Relaxed surfaces of Ag3PO4 (P-43n)

Miller indices refer to the conventional cell with roughly a = 6.0 Å. A slab's termination, or an adsorbate's site, needn't be the most stable one. Unless it was free, the lattice is the bulk crystal's, which may come from another functional.

A (100) slab (24 Ag, 32 O and 8 P atoms), relaxed in r2SCAN with the first 22 atoms held:
64
Lattice="6.0192 0 0 0 12.0384 0 0 0 26.4384" pbc="T T F"
Ag 1.505 0 11.714
Ag 4.514 0 11.714
P 3.01 3.01 11.714
Ag 1.505 6.019 11.714
Ag 4.514 6.019 11.714
P 3.01 9.029 11.714
O 3.905 2.114 12.61
O 2.114 3.905 12.61
O 3.905 8.133 12.61
O 2.114 9.924 12.61
Ag 0 3.01 13.219
Ag 0 9.029 13.219
O 0.896 0.896 13.828
O 5.124 5.124 13.828
O 0.896 6.915 13.828
O 5.124 11.143 13.828
P 0 0 14.724
Ag 3.01 1.505 14.724
Ag 3.01 4.514 14.724
P 0 6.019 14.724
Ag 3.01 7.524 14.724
Ag 3.01 10.534 14.724
Ag 0 9.029 7.613
O 1.066 0.81 7.836
O 4.953 5.209 7.836
O 0.752 7.055 7.767
O 5.268 11.003 7.767
P 5.896 6.084 8.645
P 0.124 11.973 8.645
Ag 3.041 1.257 8.73
Ag 2.978 4.762 8.73
Ag 2.907 7.525 8.681
Ag 3.113 10.533 8.681
O 5.132 0.798 9.479
O 0.887 5.221 9.479
O 5.036 6.979 9.615
O 0.983 11.078 9.615
Ag 0 3.01 10.191
Ag 0 9.029 10.427
O 2.094 2.133 10.824
O 3.925 3.886 10.824
O 2.114 8.133 10.821
O 3.905 9.925 10.821
O 5.138 0.936 15.615
O 0.881 5.083 15.615
O 5.134 6.903 15.618
O 0.885 11.154 15.618
Ag 0 3.01 15.999
Ag 0 9.029 16.708
O 2.071 8.162 16.841
O 3.948 9.896 16.841
O 2.233 1.988 16.962
O 3.786 4.031 16.962
Ag 1.415 6.045 17.697
Ag 4.212 6.105 17.725
Ag 1.807 11.953 17.725
Ag 4.604 12.012 17.697
P 3.01 9.029 17.78
P 3.01 3.01 17.85
O 3.862 8.059 18.603
O 2.157 9.998 18.603
O 4.044 2.222 18.705
O 1.976 3.797 18.705
Ag 0 3.01 18.81
